Relaxed crystal structures

Tl3Zn2Ta3O14 (R-3m), relaxed in r2SCAN+rVV10:
{"group": "R-3m", "cell": {"a": 7.324, "c": 17.61}, "sites": [["Zn", "3a", 0, 0, 0], ["Zn", "3b", 0, 0, 0.5], ["Tl", "9e", 0.5, 0, 0], ["Ta", "9d", 0.5, 0, 0.5], ["O", "6c", 0, 0, 0.3921], ["O", "18h", 0.5368, 0.4632, 0.1601], ["O", "18h", 0.1583, 0.8417, 0.9476]]}

NaTlTa2O7 (Imma), relaxed in r2SCAN+rVV10:
{"group": "Imma", "cell": {"a": 7.392, "b": 7.257, "c": 10.505}, "sites": [["Ta", "4a", 0, 0, 0], ["Ta", "4c", 0.25, 0.25, 0.25], ["Tl", "4b", 0, 0, 0.5], ["Na", "4d", 0.25, 0.25, 0.75], ["O", "4e", 0, 0.25, 0.5981], ["O", "4e", 0, 0.25, 0.9337], ["O", "4e", 0, 0.25, 0.3152], ["O", "16j", 0.1946, 0.0577, 0.1239]]}

Tl3MgCdTa3O14 (R-3m), relaxed in r2SCAN+rVV10:
{"group": "R-3m", "cell": {"a": 7.328, "c": 17.974}, "sites": [["Mg", "3a", 0, 0, 0], ["Cd", "3b", 0, 0, 0.5], ["Tl", "9e", 0.5, 0, 0], ["Ta", "9d", 0.5, 0, 0.5], ["O", "6c", 0, 0, 0.3805], ["O", "18h", 0.5363, 0.4637, 0.1575], ["O", "18h", 0.1541, 0.8459, 0.9449]]}

TlHg3TiTa3O14 (R-3m), relaxed in r2SCAN+rVV10:
{"group": "R-3m", "cell": {"a": 7.358, "c": 17.831}, "sites": [["Ti", "3a", 0, 0, 0], ["Tl", "3b", 0, 0, 0.5], ["Hg", "9e", 0.5, 0, 0], ["Ta", "9d", 0.5, 0, 0.5], ["O", "6c", 0, 0, 0.3813], ["O", "18h", 0.536, 0.464, 0.1443], ["O", "18h", 0.1276, 0.8724, 0.9393]]}

TlCd3TiTa3O14 (R-3m), relaxed in r2SCAN+rVV10:
{"group": "R-3m", "cell": {"a": 7.345, "c": 17.518}, "sites": [["Ti", "3a", 0, 0, 0], ["Tl", "3b", 0, 0, 0.5], ["Cd", "9e", 0.5, 0, 0], ["Ta", "9d", 0.5, 0, 0.5], ["O", "6c", 0, 0, 0.3809], ["O", "18h", 0.5365, 0.4635, 0.1419], ["O", "18h", 0.1295, 0.8705, 0.9409]]}

Tl2Cd2GaTa3O14 (C2/m), relaxed in r2SCAN+rVV10:
{"group": "I2/m", "cell": {"a": 7.255, "b": 7.271, "c": 10.275, "beta": 90.56}, "sites": [["Ga", "2a", 0, 0, 0], ["Ta", "2d", 0.5, 0, 0], ["Cd", "2b", 0, 0.5, 0], ["Cd", "2c", 0.5, 0.5, 0], ["Ta", "4e", 0.25, 0.25, 0.25], ["Tl", "4f", 0.25, 0.25, 0.75], ["O", "4i", 0.7547, 0, 0.3689], ["O", "4i", 0.7507, 0, 0.6778], ["O", "4i", 0.7489, 0, 0.0767], ["O", "8j", 0.0468, 0.1997, 0.1269], ["O", "8j", 0.4432, 0.198, 0.1225]]}

Tl3CaCdTa3O14 (R-3m), relaxed in r2SCAN+rVV10:
{"group": "R-3m", "cell": {"a": 7.403, "c": 18.188}, "sites": [["Ca", "3a", 0, 0, 0], ["Cd", "3b", 0, 0, 0.5], ["Tl", "9e", 0.5, 0, 0], ["Ta", "9d", 0.5, 0, 0.5], ["O", "6c", 0, 0, 0.3848], ["O", "18h", 0.5391, 0.4609, 0.1716], ["O", "18h", 0.1727, 0.8273, 0.9442]]}

Tl3CaHgTa3O14 (R-3m), relaxed in r2SCAN+rVV10:
{"group": "R-3m", "cell": {"a": 7.464, "c": 17.965}, "sites": [["Ca", "3a", 0, 0, 0], ["Hg", "3b", 0, 0, 0.5], ["Tl", "9e", 0.5, 0, 0], ["Ta", "9d", 0.5, 0, 0.5], ["O", "6c", 0, 0, 0.3863], ["O", "18h", 0.5429, 0.4571, 0.173], ["O", "18h", 0.1746, 0.8254, 0.9458]]}

Tl3SrHgTa3O14 (R-3m), relaxed in r2SCAN+rVV10:
{"group": "R-3m", "cell": {"a": 7.482, "c": 18.087}, "sites": [["Sr", "3a", 0, 0, 0], ["Hg", "3b", 0, 0, 0.5], ["Tl", "9e", 0.5, 0, 0], ["Ta", "9d", 0.5, 0, 0.5], ["O", "6c", 0, 0, 0.3876], ["O", "18h", 0.5438, 0.4562, 0.1782], ["O", "18h", 0.1827, 0.8173, 0.9442]]}

Tl3CaCdTa3O14 (C2/c), relaxed in PBEsol:
{"group": "C2/c", "cell": {"a": 13.013, "b": 7.501, "c": 12.637, "beta": 110.34}, "sites": [["Tl", "4a", 0, 0, 0], ["Tl", "4b", 0, 0.5, 0], ["Tl", "4e", 0, 0.7485, 0.25], ["Ca", "4e", 0, 0.2495, 0.25], ["Cd", "4c", 0.25, 0.25, 0], ["Ta", "4d", 0.25, 0.25, 0.5], ["Ta", "8f", 0.2519, 0.0063, 0.7582], ["O", "8f", 0.0757, 0.2393, 0.9318], ["O", "8f", 0.0736, 0.5138, 0.6747], ["O", "8f", 0.0891, 0.2073, 0.4532], ["O", "8f", 0.0946, -0.0028, 0.7022], ["O", "8f", 0.2149, 0.3982, 0.3676], ["O", "8f", 0.2592, 0.2312, 0.2025], ["O", "8f", 0.2304, 0.4629, 0.5839]]}

Tl3CaHgTa3O14 (C2/c), relaxed in r2SCAN+rVV10:
{"group": "C2/c", "cell": {"a": 12.81, "b": 7.535, "c": 12.788, "beta": 110.54}, "sites": [["Tl", "4a", 0, 0, 0], ["Tl", "4b", 0, 0.5, 0], ["Tl", "4e", 0, 0.7408, 0.25], ["Ca", "4e", 0, 0.2441, 0.25], ["Hg", "4c", 0.25, 0.25, 0], ["Ta", "4d", 0.25, 0.25, 0.5], ["Ta", "8f", 0.2522, 0.0106, 0.7553], ["O", "8f", 0.0786, 0.2426, 0.9354], ["O", "8f", 0.0698, 0.5101, 0.6759], ["O", "8f", 0.0858, 0.205, 0.4507], ["O", "8f", 0.0916, 0.0124, 0.7016], ["O", "8f", 0.2143, 0.4136, 0.3748], ["O", "8f", 0.2502, 0.2339, 0.2071], ["O", "8f", 0.229, 0.4455, 0.5921]]}

Tl3BaCdTa3O14 (R-3m), relaxed in r2SCAN+rVV10:
{"group": "R-3m", "cell": {"a": 7.437, "c": 18.475}, "sites": [["Ba", "3a", 0, 0, 0], ["Cd", "3b", 0, 0, 0.5], ["Tl", "9e", 0.5, 0, 0], ["Ta", "9d", 0.5, 0, 0.5], ["O", "6c", 0, 0, 0.3876], ["O", "18h", 0.5407, 0.4593, 0.1812], ["O", "18h", 0.1895, 0.8105, 0.9406]]}

Tl3BaCdTa3O14 (R-3m), relaxed in PBEsol:
{"group": "R-3m", "cell": {"a": 7.454, "c": 18.486}, "sites": [["Ba", "3a", 0, 0, 0], ["Cd", "3b", 0, 0, 0.5], ["Tl", "9e", 0.5, 0, 0], ["Ta", "9d", 0.5, 0, 0.5], ["O", "6c", 0, 0, 0.388], ["O", "18h", 0.5414, 0.4586, 0.1806], ["O", "18h", 0.1884, 0.8116, 0.9409]]}

Tl3HgCdTa3O14 (C2/c), relaxed in PBEsol:
{"group": "C2/c", "cell": {"a": 12.838, "b": 7.492, "c": 12.794, "beta": 110.12}, "sites": [["Tl", "4a", 0, 0, 0], ["Tl", "4b", 0, 0.5, 0], ["Tl", "4e", 0, 0.7355, 0.25], ["Cd", "4e", 0, 0.2401, 0.25], ["Hg", "4c", 0.25, 0.25, 0], ["Ta", "4d", 0.25, 0.25, 0.5], ["Ta", "8f", 0.2504, 0.0101, 0.7543], ["O", "8f", 0.0791, 0.2471, 0.9398], ["O", "8f", 0.0715, 0.513, 0.6819], ["O", "8f", 0.0843, 0.2102, 0.445], ["O", "8f", 0.0891, 0.0127, 0.7022], ["O", "8f", 0.2256, 0.4221, 0.3814], ["O", "8f", 0.25, 0.2366, 0.2077], ["O", "8f", 0.2271, 0.4429, 0.593]]}

Tl2HgCdInTa3O14 (C2/c), relaxed in PBEsol:
{"group": "C2/c", "cell": {"a": 12.814, "b": 7.511, "c": 12.645, "beta": 110.3}, "sites": [["In", "4a", 0, 0, 0], ["Tl", "4b", 0, 0.5, 0], ["Tl", "4e", 0, 0.7393, 0.25], ["Cd", "4e", 0, 0.2428, 0.25], ["Hg", "4c", 0.25, 0.25, 0], ["Ta", "4d", 0.25, 0.25, 0.5], ["Ta", "8f", 0.2496, 0.0057, 0.7523], ["O", "8f", 0.0777, 0.2315, 0.9366], ["O", "8f", 0.0688, 0.5158, 0.6781], ["O", "8f", 0.0872, 0.2031, 0.4528], ["O", "8f", 0.0892, -0.0053, 0.69], ["O", "8f", 0.2157, 0.4197, 0.3769], ["O", "8f", 0.2623, 0.241, 0.2112], ["O", "8f", 0.2286, 0.4459, 0.5933]]}

Tl2HgCdInTa3O14 (C2/c), relaxed in r2SCAN+rVV10:
{"group": "C2/c", "cell": {"a": 12.777, "b": 7.513, "c": 12.611, "beta": 110.3}, "sites": [["In", "4a", 0, 0, 0], ["Tl", "4b", 0, 0.5, 0], ["Tl", "4e", 0, 0.7378, 0.25], ["Cd", "4e", 0, 0.2441, 0.25], ["Hg", "4c", 0.25, 0.25, 0], ["Ta", "4d", 0.25, 0.25, 0.5], ["Ta", "8f", 0.2499, 0.0037, 0.752], ["O", "8f", 0.0759, 0.2283, 0.9325], ["O", "8f", 0.068, 0.519, 0.6756], ["O", "8f", 0.0884, 0.2029, 0.4563], ["O", "8f", 0.0911, -0.0175, 0.6875], ["O", "8f", 0.2125, 0.4185, 0.3752], ["O", "8f", 0.2707, 0.2428, 0.2143], ["O", "8f", 0.23, 0.4484, 0.5929]]}

Tl2HgCdInTa3O14 (P-1), relaxed in r2SCAN+rVV10:
{"group": "P-1", "cell": {"a": 7.3, "b": 7.395, "c": 7.404, "alpha": 119.48, "beta": 120.13, "gamma": 90.16}, "sites": [["Tl", "1a", 0, 0, 0], ["Cd", "1b", 0, 0, 0.5], ["In", "1c", 0, 0.5, 0], ["Ta", "1d", 0.5, 0, 0], ["Hg", "1e", 0.5, 0.5, 0], ["Ta", "1f", 0.5, 0, 0.5], ["Tl", "1g", 0, 0.5, 0.5], ["Ta", "1h", 0.5, 0.5, 0.5], ["O", "2i", 0.148, 0.3937, 0.7633], ["O", "2i", 0.8417, 0.0996, 0.198], ["O", "2i", 0.4598, 0.2758, 0.5521], ["O", "2i", 0.8322, 0.6034, 0.746], ["O", "2i", 0.8337, 0.1446, 0.7472], ["O", "2i", 0.5315, 0.3008, 0.2278], ["O", "2i", 0.5346, 0.9272, 0.2297]]}

Tl2HgCdInTa3O14 (C2/m), relaxed in r2SCAN+rVV10:
{"group": "I2/m", "cell": {"a": 7.345, "b": 7.406, "c": 10.43, "beta": 90.78}, "sites": [["In", "2a", 0, 0, 0], ["Ta", "2d", 0.5, 0, 0], ["Cd", "2b", 0, 0.5, 0], ["Hg", "2c", 0.5, 0.5, 0], ["Ta", "4e", 0.25, 0.25, 0.25], ["Tl", "4f", 0.25, 0.25, 0.75], ["O", "4i", 0.7661, 0, 0.3775], ["O", "4i", 0.7626, 0, 0.6935], ["O", "4i", 0.7341, 0, 0.1001], ["O", "8j", 0.0294, 0.2234, 0.1353], ["O", "8j", 0.4123, 0.1893, 0.1116]]}
